Relaxed structures from a DFT study of these cases:
- HfCl4 adsorbed on a full inhibitor layer of CF3COOH (bound by CF3COOH → C2O2F3* + ½ H2; 6.3 per nm²) on bare Ru(0001)
- the reaction [C2F3O2]* + HfCl4 → Cl* + [C2F3O2]HfCl3* at a full inhibitor layer of CF3COOH (bound by CF3COOH → C2O2F3* + ½ H2; 6.3 per nm²) on bare Ru(0001)
- the reaction HfCl4 → HfCl3* + Cl* at a full inhibitor layer of CF3COOH (bound by CF3COOH → C2O2F3* + ½ H2; 6.3 per nm²) on bare Ru(0001)
- HfCl4 adsorbed on a full inhibitor layer of CF3COOH (bound by CF3COOH → C2O2F3* + ½ H2; 6.3 per nm²), less one molecule per cell, on bare Ru(0001)
- the reaction HfCl4 → HfCl3* + Cl* at a full inhibitor layer of CF3COOH (bound by CF3COOH → C2O2F3* + ½ H2; 6.3 per nm²), less one molecule per cell, on bare Ru(0001)
- the reaction [C2F3O2]* + HfCl4 → Cl* + [C2F3O2]HfCl3* at a full inhibitor layer of CF3COOH (bound by CF3COOH → C2O2F3* + ½ H2; 6.3 per nm²), less one molecule per cell, on bare Ru(0001)

They can include metastable forms and reference structures, such as a clean host or a free molecule. Learned potentials proposed many of the starting structures, and made any amorphous part.

A slab (C18Cl4F27HfO18Ru100), relaxed in r2SCAN+rVV10 with the first 50 atoms held:
168
Lattice="13.485 0 0 -6.7425 11.6784 0 0 0 30" pbc="T T F"
Ru 0 1.557 6
Ru 2.697 1.557 6
Ru 5.394 1.557 6
Ru 8.091 1.557 6
Ru 10.788 1.557 6
Ru -1.349 3.893 6
Ru 1.348 3.893 6
Ru 4.045 3.893 6
Ru 6.742 3.893 6
Ru 9.439 3.893 6
Ru -2.697 6.229 6
Ru 0 6.229 6
Ru 2.697 6.229 6
Ru 5.394 6.229 6
Ru 8.091 6.229 6
Ru -4.046 8.564 6
Ru -1.349 8.564 6
Ru 1.348 8.564 6
Ru 4.045 8.564 6
Ru 6.742 8.564 6
Ru -5.394 10.9 6
Ru -2.697 10.9 6
Ru 0 10.9 6
Ru 2.697 10.9 6
Ru 5.394 10.9 6
Ru 1.348 0.779 8.126
Ru 4.045 0.779 8.126
Ru 6.742 0.779 8.126
Ru 9.439 0.779 8.126
Ru 12.136 0.779 8.126
Ru 0 3.114 8.126
Ru 2.697 3.114 8.126
Ru 5.394 3.114 8.126
Ru 8.091 3.114 8.126
Ru 10.788 3.114 8.126
Ru -1.349 5.45 8.126
Ru 1.348 5.45 8.126
Ru 4.045 5.45 8.126
Ru 6.742 5.45 8.126
Ru 9.439 5.45 8.126
Ru -2.697 7.786 8.126
Ru 0 7.786 8.126
Ru 2.697 7.786 8.126
Ru 5.394 7.786 8.126
Ru 8.091 7.786 8.126
Ru -4.046 10.121 8.126
Ru -1.349 10.121 8.126
Ru 1.348 10.121 8.126
Ru 4.045 10.121 8.126
Ru 6.742 10.121 8.126
Ru 4.041 8.568 10.24
Ru -2.697 10.9 10.242
Ru 2.697 10.901 10.249
Ru 5.392 10.899 10.25
Ru 0.003 1.557 10.251
Ru 2.69 1.556 10.263
Ru 5.397 1.552 10.253
Ru 8.088 1.556 10.25
Ru 10.784 1.558 10.255
Ru -1.344 3.892 10.263
Ru 1.351 3.89 10.268
Ru 4.04 3.896 10.26
Ru 6.747 3.89 10.252
Ru 9.44 3.898 10.251
Ru -2.696 6.24 10.271
Ru 0.003 6.224 10.264
Ru 2.697 6.224 10.262
Ru 5.39 6.217 10.25
Ru 8.089 6.224 10.26
Ru -4.047 8.558 10.265
Ru -1.35 8.554 10.263
Ru 1.349 8.565 10.26
Ru 6.747 8.563 10.251
Ru -5.399 10.904 10.256
Ru 0.007 10.906 10.257
Ru 5.387 7.815 12.249
Ru 1.314 0.761 12.32
Ru 4.052 0.772 12.284
Ru 6.762 0.792 12.319
Ru 9.479 0.766 12.269
Ru 12.084 0.79 12.268
Ru -0.005 3.108 12.327
Ru 2.74 3.086 12.32
Ru 5.405 3.13 12.26
Ru 8.113 3.09 12.308
Ru 10.795 3.069 12.269
Ru 1.341 5.426 12.31
Ru 6.742 5.448 12.301
Ru 9.459 5.442 12.299
Ru -1.377 5.458 12.313
Ru 4.054 5.47 12.326
Ru -2.704 7.83 12.342
Ru 0.008 7.797 12.304
Ru 2.722 7.784 12.291
Ru 8.061 7.767 12.305
Ru -4.039 10.117 12.277
Ru -1.346 10.14 12.255
Ru 1.353 10.114 12.312
Ru 4.053 10.144 12.278
Ru 6.716 10.13 12.293
O 4.091 0.887 14.345
O -3.983 10.043 14.319
O 1.044 0.589 14.405
O 6.997 0.929 14.407
O 8.172 2.85 14.39
O 3.094 2.901 14.411
O 0.189 3.258 14.399
O 1.266 5.236 14.373
O 9.637 5.32 14.372
O -1.604 5.391 14.399
O 6.825 5.581 14.371
O 4.058 5.759 14.422
O 7.85 7.587 14.39
O 2.902 7.69 14.353
O 0.069 7.983 14.367
O 1.203 9.934 14.38
O 6.615 10.34 14.358
O -2.788 8.146 14.485
C 7.693 1.825 14.939
C 3.72 1.937 14.919
C 0.774 4.225 14.935
C -2.728 5.228 14.928
C 7.361 6.561 14.932
C 3.513 6.758 14.939
C 0.601 8.974 14.92
C -6.392 11.357 14.92
C -3.399 9.131 14.956
F 12.42 0.82 16.37
C 8.095 1.646 16.424
C 4.168 2.076 16.397
C -2.72 4.77 16.406
C 0.38 9.111 16.438
C 6.655 11.572 16.385
F 9.436 1.666 16.492
F -1.902 3.712 16.506
C 0.968 4.195 16.468
C 7.416 6.544 16.475
C 3.613 6.981 16.465
C -3.502 9.374 16.483
F 4.693 3.289 16.587
F -0.575 10.048 16.591
F 5.105 1.172 16.678
F 2.266 4.368 16.745
F 4.146 8.191 16.681
F 9.562 4.383 16.802
F -4.794 9.345 16.838
F -3.053 10.603 16.762
F 7.677 0.493 16.92
F 8.672 6.759 16.881
F 6.163 10.461 16.921
F 0.581 3.042 16.994
F 0.293 5.192 17.039
F 6.997 5.389 16.967
F 2.394 6.972 17.007
F 6.657 7.53 16.959
F -0.05 7.985 16.986
F 0.912 0.337 17.137
F 4.358 6.062 17.057
F 1.479 9.521 17.061
F 3.148 1.896 17.232
F 7.607 2.639 17.165
F -2.284 5.737 17.207
F -2.827 8.49 17.196
Cl 5.5 1.919 19.872
Cl -0.641 9.872 19.852
Cl -4.16 11.199 19.852
Hf -2.016 11.556 20.606
Cl -2.022 11.542 22.905

A slab (C18Cl4F27HfO18Ru100), relaxed in r2SCAN+rVV10 with the first 50 atoms held:
168
Lattice="13.485 0 0 -6.7425 11.6784 0 0 0 30" pbc="T T F"
Ru 0 1.557 6
Ru 2.697 1.557 6
Ru 5.394 1.557 6
Ru 8.091 1.557 6
Ru 10.788 1.557 6
Ru -1.349 3.893 6
Ru 1.348 3.893 6
Ru 4.045 3.893 6
Ru 6.742 3.893 6
Ru 9.439 3.893 6
Ru -2.697 6.229 6
Ru 0 6.229 6
Ru 2.697 6.229 6
Ru 5.394 6.229 6
Ru 8.091 6.229 6
Ru -4.046 8.564 6
Ru -1.349 8.564 6
Ru 1.348 8.564 6
Ru 4.045 8.564 6
Ru 6.742 8.564 6
Ru -5.394 10.9 6
Ru -2.697 10.9 6
Ru 0 10.9 6
Ru 2.697 10.9 6
Ru 5.394 10.9 6
Ru 1.348 0.779 8.126
Ru 4.045 0.779 8.126
Ru 6.742 0.779 8.126
Ru 9.439 0.779 8.126
Ru 12.136 0.779 8.126
Ru 0 3.114 8.126
Ru 2.697 3.114 8.126
Ru 5.394 3.114 8.126
Ru 8.091 3.114 8.126
Ru 10.788 3.114 8.126
Ru -1.349 5.45 8.126
Ru 1.348 5.45 8.126
Ru 4.045 5.45 8.126
Ru 6.742 5.45 8.126
Ru 9.439 5.45 8.126
Ru -2.697 7.786 8.126
Ru 0 7.786 8.126
Ru 2.697 7.786 8.126
Ru 5.394 7.786 8.126
Ru 8.091 7.786 8.126
Ru -4.046 10.121 8.126
Ru -1.349 10.121 8.126
Ru 1.348 10.121 8.126
Ru 4.045 10.121 8.126
Ru 6.742 10.121 8.126
Ru 10.79 1.557 10.249
Ru 6.744 3.889 10.242
Ru 9.44 3.894 10.245
Ru 4.039 8.571 10.245
Ru -2.698 10.899 10.242
Ru 5.388 10.9 10.248
Ru 0.002 1.557 10.255
Ru 2.69 1.556 10.264
Ru 5.395 1.551 10.252
Ru 8.093 1.551 10.26
Ru -1.345 3.897 10.26
Ru 1.351 3.89 10.268
Ru 4.044 3.898 10.258
Ru -2.696 6.241 10.271
Ru 0.002 6.224 10.265
Ru 2.699 6.224 10.263
Ru 5.389 6.219 10.25
Ru 8.088 6.227 10.26
Ru -4.05 8.559 10.267
Ru -1.349 8.554 10.261
Ru 1.347 8.563 10.26
Ru 6.748 8.563 10.252
Ru -5.398 10.904 10.256
Ru 0.008 10.914 10.259
Ru 2.697 10.903 10.256
Ru 5.385 7.818 12.247
Ru 1.313 0.761 12.321
Ru 4.055 0.771 12.283
Ru 6.761 0.809 12.328
Ru 9.446 0.79 12.317
Ru 12.103 0.789 12.263
Ru -0.004 3.112 12.323
Ru 2.745 3.086 12.32
Ru 5.423 3.127 12.259
Ru 8.106 3.126 12.259
Ru 10.792 3.083 12.262
Ru 1.342 5.424 12.308
Ru 6.746 5.442 12.303
Ru 9.457 5.43 12.297
Ru -1.382 5.456 12.316
Ru 4.058 5.47 12.327
Ru -2.703 7.832 12.339
Ru 0.006 7.794 12.304
Ru 2.721 7.781 12.293
Ru 8.059 7.765 12.311
Ru -4.039 10.117 12.28
Ru -1.345 10.142 12.252
Ru 1.344 10.102 12.307
Ru 4.057 10.128 12.276
Ru 6.715 10.132 12.294
O 4.111 0.881 14.34
O -3.981 10.031 14.326
O 1.047 0.586 14.408
O 9.282 0.929 14.391
O 7.032 1.065 14.414
O 3.109 2.893 14.409
O 0.194 3.256 14.395
O 1.271 5.234 14.37
O 9.629 5.232 14.377
O -1.615 5.385 14.407
O 6.834 5.558 14.376
O 4.066 5.763 14.418
O 7.851 7.568 14.4
O 2.902 7.689 14.358
O 0.069 7.969 14.37
O 1.173 9.936 14.382
O 6.613 10.341 14.358
O -2.791 8.129 14.474
C 3.74 1.931 14.916
C 0.782 4.222 14.932
C -2.731 5.178 14.934
C 7.368 6.539 14.94
C 3.522 6.759 14.939
C 0.591 8.961 14.924
C -6.385 11.352 14.924
C 8.168 1.076 14.951
C -3.397 9.114 14.954
F 12.451 0.805 16.409
C 4.175 2.068 16.398
C 10.77 4.697 16.406
C 0.395 9.088 16.445
C 6.68 11.552 16.398
C 8.21 1.403 16.465
F -1.884 3.647 16.488
C 0.981 4.19 16.464
C 7.441 6.502 16.483
C 3.641 6.977 16.464
C -3.49 9.338 16.485
F 4.723 3.27 16.583
F -0.56 10.021 16.62
F 5.076 1.139 16.706
F 7.561 2.556 16.667
F 2.277 4.381 16.737
F 4.187 8.183 16.676
F 9.568 4.284 16.79
F -3.045 10.564 16.774
F 9.466 1.532 16.884
F 8.707 6.696 16.873
F -4.777 9.294 16.853
F 6.189 10.435 16.924
F 0.609 3.033 16.99
F 0.294 5.179 17.039
F 7.018 5.344 16.966
F 4.39 6.051 17.043
F 2.432 6.974 17.026
F 6.701 7.489 16.993
F -0.017 7.959 16.999
F 1.507 9.502 17.046
F 0.95 0.3 17.144
F 7.622 0.455 17.189
F 3.134 1.924 17.217
F -2.295 5.652 17.227
F -2.801 8.446 17.178
Cl 5.836 2.324 19.715
Cl -0.323 10.273 19.882
Cl -3.834 11.615 19.885
Hf 5.069 0.327 20.57
Cl 5.113 0.441 22.866

A slab (C18F27O18Ru100), relaxed in r2SCAN+rVV10 with the first 50 atoms held:
163
Lattice="13.485 0 0 -6.7425 11.6784 0 0 0 25" pbc="T T F"
Ru 0 1.557 6
Ru 2.697 1.557 6
Ru 5.394 1.557 6
Ru 8.091 1.557 6
Ru 10.788 1.557 6
Ru -1.349 3.893 6
Ru 1.348 3.893 6
Ru 4.045 3.893 6
Ru 6.742 3.893 6
Ru 9.439 3.893 6
Ru -2.697 6.229 6
Ru 0 6.229 6
Ru 2.697 6.229 6
Ru 5.394 6.229 6
Ru 8.091 6.229 6
Ru -4.046 8.564 6
Ru -1.349 8.564 6
Ru 1.348 8.564 6
Ru 4.045 8.564 6
Ru 6.742 8.564 6
Ru -5.394 10.9 6
Ru -2.697 10.9 6
Ru 0 10.9 6
Ru 2.697 10.9 6
Ru 5.394 10.9 6
Ru 1.348 0.779 8.126
Ru 4.045 0.779 8.126
Ru 6.742 0.779 8.126
Ru 9.439 0.779 8.126
Ru 12.136 0.779 8.126
Ru 0 3.114 8.126
Ru 2.697 3.114 8.126
Ru 5.394 3.114 8.126
Ru 8.091 3.114 8.126
Ru 10.788 3.114 8.126
Ru -1.349 5.45 8.126
Ru 1.348 5.45 8.126
Ru 4.045 5.45 8.126
Ru 6.742 5.45 8.126
Ru 9.439 5.45 8.126
Ru -2.697 7.786 8.126
Ru 0 7.786 8.126
Ru 2.697 7.786 8.126
Ru 5.394 7.786 8.126
Ru 8.091 7.786 8.126
Ru -4.046 10.121 8.126
Ru -1.349 10.121 8.126
Ru 1.348 10.121 8.126
Ru 4.045 10.121 8.126
Ru 6.742 10.121 8.126
Ru 8.087 1.556 10.25
Ru 5.39 6.217 10.25
Ru 4.041 8.568 10.24
Ru -2.698 10.901 10.243
Ru 2.697 10.901 10.249
Ru 5.392 10.898 10.25
Ru 0.003 1.558 10.251
Ru 2.69 1.556 10.264
Ru 5.397 1.551 10.253
Ru 10.784 1.559 10.254
Ru -1.344 3.892 10.263
Ru 1.352 3.889 10.268
Ru 4.04 3.897 10.26
Ru 6.748 3.891 10.252
Ru 9.44 3.898 10.252
Ru -2.696 6.24 10.271
Ru 0.003 6.225 10.265
Ru 2.697 6.225 10.263
Ru 8.088 6.225 10.26
Ru -4.048 8.559 10.265
Ru -1.348 8.554 10.263
Ru 1.35 8.565 10.262
Ru 6.746 8.564 10.252
Ru -5.399 10.903 10.257
Ru 0.008 10.906 10.258
Ru 5.386 7.815 12.249
Ru 1.313 0.761 12.32
Ru 4.053 0.773 12.285
Ru 6.763 0.792 12.318
Ru 9.478 0.767 12.269
Ru 12.084 0.79 12.267
Ru -0.005 3.108 12.327
Ru 2.741 3.085 12.32
Ru 5.406 3.131 12.259
Ru 8.112 3.091 12.307
Ru 10.795 3.068 12.27
Ru 1.341 5.427 12.309
Ru 9.459 5.44 12.3
Ru -1.378 5.457 12.312
Ru 4.054 5.469 12.324
Ru 6.741 5.45 12.301
Ru -2.704 7.829 12.339
Ru 0.007 7.797 12.307
Ru 2.723 7.784 12.295
Ru 8.06 7.769 12.305
Ru -4.039 10.118 12.278
Ru -1.347 10.14 12.254
Ru 1.352 10.115 12.314
Ru 4.052 10.144 12.279
Ru 6.714 10.13 12.296
O 4.098 0.886 14.348
O -3.98 10.039 14.323
O 1.054 0.59 14.404
O 7.001 0.928 14.403
O 3.1 2.9 14.408
O 8.167 2.855 14.388
O 0.193 3.257 14.4
O 1.266 5.237 14.371
O 9.64 5.315 14.373
O -1.601 5.392 14.397
O 6.824 5.584 14.371
O 4.059 5.753 14.417
O 7.852 7.588 14.39
O 2.899 7.682 14.359
O 0.062 7.992 14.374
O 1.199 9.94 14.384
O 6.619 10.345 14.362
O -2.783 8.142 14.474
C 7.697 1.825 14.935
C 3.73 1.938 14.919
C 0.778 4.224 14.934
C -2.724 5.223 14.928
C 7.367 6.561 14.932
C 3.518 6.752 14.938
C 0.6 8.979 14.927
C -6.377 11.357 14.924
C -3.391 9.127 14.952
F 12.475 0.824 16.414
C 8.112 1.636 16.414
C 4.185 2.091 16.394
C -2.707 4.754 16.402
C 6.697 11.563 16.398
F 9.455 1.653 16.468
F -1.885 3.698 16.49
C 0.981 4.198 16.465
C 7.442 6.533 16.473
C 3.642 6.972 16.462
C 0.419 9.098 16.454
C -3.474 9.357 16.481
F 4.72 3.305 16.56
F 5.118 1.188 16.688
F 2.28 4.374 16.733
F 4.184 8.18 16.669
F -0.525 10.032 16.664
F 9.579 4.36 16.802
F -3.024 10.582 16.768
F 7.698 0.481 16.905
F 8.706 6.739 16.86
F -4.76 9.318 16.857
F 6.202 10.453 16.93
F 0.599 3.048 16.999
F 0.309 5.197 17.037
F 7.028 5.375 16.964
F 4.398 6.05 17.04
F 2.436 6.963 17.029
F 6.696 7.518 16.978
F 0.005 7.963 16.996
F 1.541 9.495 17.046
F 0.975 0.308 17.136
F 3.168 1.932 17.235
F 7.634 2.623 17.168
F -2.268 5.715 17.209
F -2.785 8.464 17.171

A slab (C18Cl4F27HfO18Ru100), relaxed in r2SCAN+rVV10 with the first 50 atoms held:
168
Lattice="13.485 0 0 -6.7425 11.6784 0 0 0 30" pbc="T T F"
Ru 0 1.557 6
Ru 2.697 1.557 6
Ru 5.394 1.557 6
Ru 8.091 1.557 6
Ru 10.788 1.557 6
Ru -1.349 3.893 6
Ru 1.348 3.893 6
Ru 4.045 3.893 6
Ru 6.742 3.893 6
Ru 9.439 3.893 6
Ru -2.697 6.229 6
Ru 0 6.229 6
Ru 2.697 6.229 6
Ru 5.394 6.229 6
Ru 8.091 6.229 6
Ru -4.046 8.564 6
Ru -1.349 8.564 6
Ru 1.348 8.564 6
Ru 4.045 8.564 6
Ru 6.742 8.564 6
Ru -5.394 10.9 6
Ru -2.697 10.9 6
Ru 0 10.9 6
Ru 2.697 10.9 6
Ru 5.394 10.9 6
Ru 1.348 0.779 8.126
Ru 4.045 0.779 8.126
Ru 6.742 0.779 8.126
Ru 9.439 0.779 8.126
Ru 12.136 0.779 8.126
Ru 0 3.114 8.126
Ru 2.697 3.114 8.126
Ru 5.394 3.114 8.126
Ru 8.091 3.114 8.126
Ru 10.788 3.114 8.126
Ru -1.349 5.45 8.126
Ru 1.348 5.45 8.126
Ru 4.045 5.45 8.126
Ru 6.742 5.45 8.126
Ru 9.439 5.45 8.126
Ru -2.697 7.786 8.126
Ru 0 7.786 8.126
Ru 2.697 7.786 8.126
Ru 5.394 7.786 8.126
Ru 8.091 7.786 8.126
Ru -4.046 10.121 8.126
Ru -1.349 10.121 8.126
Ru 1.348 10.121 8.126
Ru 4.045 10.121 8.126
Ru 6.742 10.121 8.126
Ru 10.798 1.545 10.244
Ru -0.005 1.565 10.247
Ru 8.088 1.552 10.236
Ru 9.447 3.905 10.236
Ru 1.333 8.556 10.231
Ru 4.055 8.563 10.244
Ru -5.395 10.896 10.234
Ru -0.013 10.905 10.245
Ru 2.699 10.904 10.222
Ru 2.704 1.561 10.264
Ru 5.393 1.559 10.264
Ru -1.33 3.897 10.254
Ru 1.359 3.887 10.27
Ru 4.05 3.895 10.288
Ru 6.734 3.891 10.256
Ru -2.694 6.238 10.264
Ru 0.007 6.226 10.259
Ru 2.704 6.214 10.257
Ru 5.393 6.226 10.269
Ru 8.087 6.228 10.263
Ru -4.059 8.559 10.27
Ru -1.357 8.558 10.27
Ru 6.74 8.57 10.29
Ru -2.697 10.893 10.253
Ru 5.39 10.889 10.271
Ru 10.794 3.085 12.25
Ru 2.67 7.802 12.237
Ru 1.359 10.144 12.23
Ru 1.336 0.777 12.251
Ru 4.033 0.762 12.285
Ru 6.753 0.778 12.289
Ru 9.455 0.802 12.273
Ru 12.149 0.768 12.308
Ru 0.015 3.125 12.32
Ru 2.728 3.078 12.332
Ru 5.444 3.089 12.343
Ru 8.142 3.109 12.25
Ru 1.346 5.438 12.3
Ru 6.753 5.433 12.287
Ru 9.466 5.45 12.296
Ru -1.373 5.461 12.305
Ru 4.057 5.472 12.337
Ru -2.735 7.815 12.322
Ru -0.011 7.788 12.307
Ru 5.369 7.803 12.33
Ru 8.056 7.751 12.334
Ru -4.058 10.107 12.289
Ru -1.31 10.113 12.311
Ru 4.025 10.12 12.316
Ru 6.721 10.131 12.338
Cl 9.521 2.329 14.159
Cl 2.613 9.322 14.183
Cl -0.005 0.081 14.348
O 3.857 0.788 14.332
O 1.242 5.268 14.339
O 6.854 5.463 14.336
O -4.086 9.958 14.35
O 6.824 0.881 14.353
O 0.17 3.286 14.403
O 9.642 5.329 14.38
O -1.601 5.401 14.4
O -2.922 8.029 14.427
O -0.01 7.969 14.393
O -0.994 9.997 14.408
O 2.846 2.794 14.453
O 5.78 2.873 14.465
O 3.994 5.807 14.486
O 7.857 7.47 14.467
O 5.033 7.8 14.563
C 3.337 1.753 14.944
C 0.74 4.276 14.92
C -2.72 5.213 14.928
C -3.537 8.996 14.936
C -0.421 9.018 14.945
C 6.391 1.892 14.956
C 7.37 6.421 14.954
C 4.278 6.858 15.044
Hf 5.068 9.953 15.072
Cl 3.737 11.575 16.077
F 2.3 7.154 16.284
F -1.863 3.637 16.441
C 10.768 4.667 16.38
C 3.611 7.181 16.403
C 3.249 1.512 16.469
C 6.757 1.927 16.465
C 0.901 4.336 16.455
C 7.292 6.274 16.497
C -3.709 9.035 16.469
C -0.112 9.13 16.464
F 7.981 2.454 16.585
F 1.136 9.614 16.623
F 2.094 0.876 16.706
F 9.573 4.2 16.711
F 2.158 4.673 16.749
F 3.945 8.483 16.738
O 6.183 9.912 16.678
F 6.78 5.096 16.828
F -4.997 8.844 16.756
F 4.257 0.737 16.858
F 6.806 0.703 16.978
F 0.617 3.179 17.034
F 0.119 5.292 16.962
F 6.471 7.224 16.987
F -0.174 7.939 17.048
F -3.392 10.22 16.963
F 8.472 6.406 17.083
F -2.977 8.102 17.067
F -0.938 9.959 17.079
F 3.285 2.616 17.19
F 5.92 2.677 17.17
F -2.362 5.59 17.264
F 4.001 6.402 17.382
O 13.274 0.148 17.803
C 6.374 10.645 17.775
F 5.277 8.969 19.063
C 6.337 9.795 19.072
F 7.44 9.046 19.194
F 6.244 10.584 20.133

A slab (C18Cl4F27HfO18Ru100), relaxed in r2SCAN+rVV10 with the first 50 atoms held:
168
Lattice="13.485 0 0 -6.7425 11.6784 0 0 0 30" pbc="T T F"
Ru 0 1.557 6
Ru 2.697 1.557 6
Ru 5.394 1.557 6
Ru 8.091 1.557 6
Ru 10.788 1.557 6
Ru -1.349 3.893 6
Ru 1.348 3.893 6
Ru 4.045 3.893 6
Ru 6.742 3.893 6
Ru 9.439 3.893 6
Ru -2.697 6.229 6
Ru 0 6.229 6
Ru 2.697 6.229 6
Ru 5.394 6.229 6
Ru 8.091 6.229 6
Ru -4.046 8.564 6
Ru -1.349 8.564 6
Ru 1.348 8.564 6
Ru 4.045 8.564 6
Ru 6.742 8.564 6
Ru -5.394 10.9 6
Ru -2.697 10.9 6
Ru 0 10.9 6
Ru 2.697 10.9 6
Ru 5.394 10.9 6
Ru 1.348 0.779 8.126
Ru 4.045 0.779 8.126
Ru 6.742 0.779 8.126
Ru 9.439 0.779 8.126
Ru 12.136 0.779 8.126
Ru 0 3.114 8.126
Ru 2.697 3.114 8.126
Ru 5.394 3.114 8.126
Ru 8.091 3.114 8.126
Ru 10.788 3.114 8.126
Ru -1.349 5.45 8.126
Ru 1.348 5.45 8.126
Ru 4.045 5.45 8.126
Ru 6.742 5.45 8.126
Ru 9.439 5.45 8.126
Ru -2.697 7.786 8.126
Ru 0 7.786 8.126
Ru 2.697 7.786 8.126
Ru 5.394 7.786 8.126
Ru 8.091 7.786 8.126
Ru -4.046 10.121 8.126
Ru -1.349 10.121 8.126
Ru 1.348 10.121 8.126
Ru 4.045 10.121 8.126
Ru 6.742 10.121 8.126
Ru 10.8 1.545 10.243
Ru -0.005 1.565 10.246
Ru 8.088 1.552 10.235
Ru 9.447 3.906 10.234
Ru 1.332 8.555 10.23
Ru 4.056 8.562 10.244
Ru -5.394 10.895 10.233
Ru -0.013 10.905 10.245
Ru 2.7 10.905 10.222
Ru 2.704 1.561 10.263
Ru 5.393 1.558 10.264
Ru -1.331 3.897 10.253
Ru 1.359 3.887 10.269
Ru 4.051 3.895 10.288
Ru 6.734 3.89 10.256
Ru -2.694 6.238 10.263
Ru 0.008 6.226 10.259
Ru 2.704 6.214 10.257
Ru 5.394 6.226 10.268
Ru 8.087 6.228 10.263
Ru -4.059 8.558 10.268
Ru -1.357 8.557 10.269
Ru 6.74 8.571 10.289
Ru -2.697 10.893 10.253
Ru 5.389 10.888 10.272
Ru 1.338 0.778 12.249
Ru 10.796 3.085 12.249
Ru 2.67 7.801 12.237
Ru 1.359 10.144 12.23
Ru 4.033 0.762 12.285
Ru 6.754 0.778 12.288
Ru 9.456 0.803 12.273
Ru 12.147 0.766 12.309
Ru 0.015 3.124 12.318
Ru 2.729 3.078 12.33
Ru 5.447 3.089 12.343
Ru 8.143 3.109 12.25
Ru 1.346 5.438 12.298
Ru 6.753 5.433 12.287
Ru 9.466 5.449 12.293
Ru -1.374 5.46 12.304
Ru 4.056 5.474 12.335
Ru -2.736 7.815 12.321
Ru -0.011 7.788 12.306
Ru 5.369 7.804 12.328
Ru 8.056 7.752 12.332
Ru -4.058 10.108 12.286
Ru -1.309 10.113 12.31
Ru 4.023 10.121 12.315
Ru 6.722 10.132 12.337
Cl 9.526 2.331 14.159
Cl 2.612 9.319 14.182
Cl -0.006 0.079 14.348
O 3.857 0.789 14.333
O 1.243 5.267 14.338
O 6.854 5.465 14.337
O -4.089 9.959 14.346
O 6.831 0.878 14.353
O 2.85 2.798 14.449
O 0.169 3.285 14.402
O 9.64 5.333 14.376
O -1.604 5.401 14.399
O -2.924 8.032 14.427
O -0.011 7.968 14.392
O -0.992 9.997 14.408
O 5.787 2.869 14.466
O 3.995 5.81 14.483
O 7.854 7.473 14.466
O 5.032 7.803 14.562
C 3.341 1.758 14.943
C 0.738 4.276 14.919
C -2.724 5.216 14.926
C -3.54 8.999 14.935
C -0.419 9.017 14.945
C 6.4 1.889 14.957
C 7.368 6.425 14.954
C 4.28 6.86 15.043
Hf 5.067 9.956 15.07
Cl 3.73 11.574 16.074
F 2.303 7.156 16.283
F -1.879 3.641 16.448
C 10.757 4.674 16.38
C 3.614 7.177 16.403
C 3.259 1.527 16.469
C 6.77 1.922 16.466
C 0.89 4.339 16.455
C 7.29 6.284 16.497
C -3.708 9.048 16.468
C -0.109 9.127 16.465
F 7.999 2.436 16.584
F 1.142 9.607 16.624
F 2.105 0.895 16.717
F 9.558 4.216 16.708
F 3.953 8.474 16.747
O 6.175 9.921 16.681
F 2.144 4.68 16.758
F 6.786 5.104 16.834
F -4.996 8.87 16.763
F 4.267 0.753 16.862
F -3.379 10.235 16.949
F 6.807 0.699 16.981
F 0.607 3.181 17.032
F 0.102 5.293 16.956
F 6.463 7.232 16.981
F -0.174 7.936 17.048
F 8.469 6.428 17.083
F -2.98 8.115 17.071
F -0.93 9.958 17.082
F 3.3 2.638 17.18
F 5.942 2.682 17.172
F -2.372 5.599 17.264
F 3.999 6.39 17.377
O 13.269 0.183 17.761
C 6.368 10.679 17.76
F 5.151 9.17 19.126
C 6.306 9.858 19.074
F 7.312 8.979 19.156
F 6.363 10.662 20.126
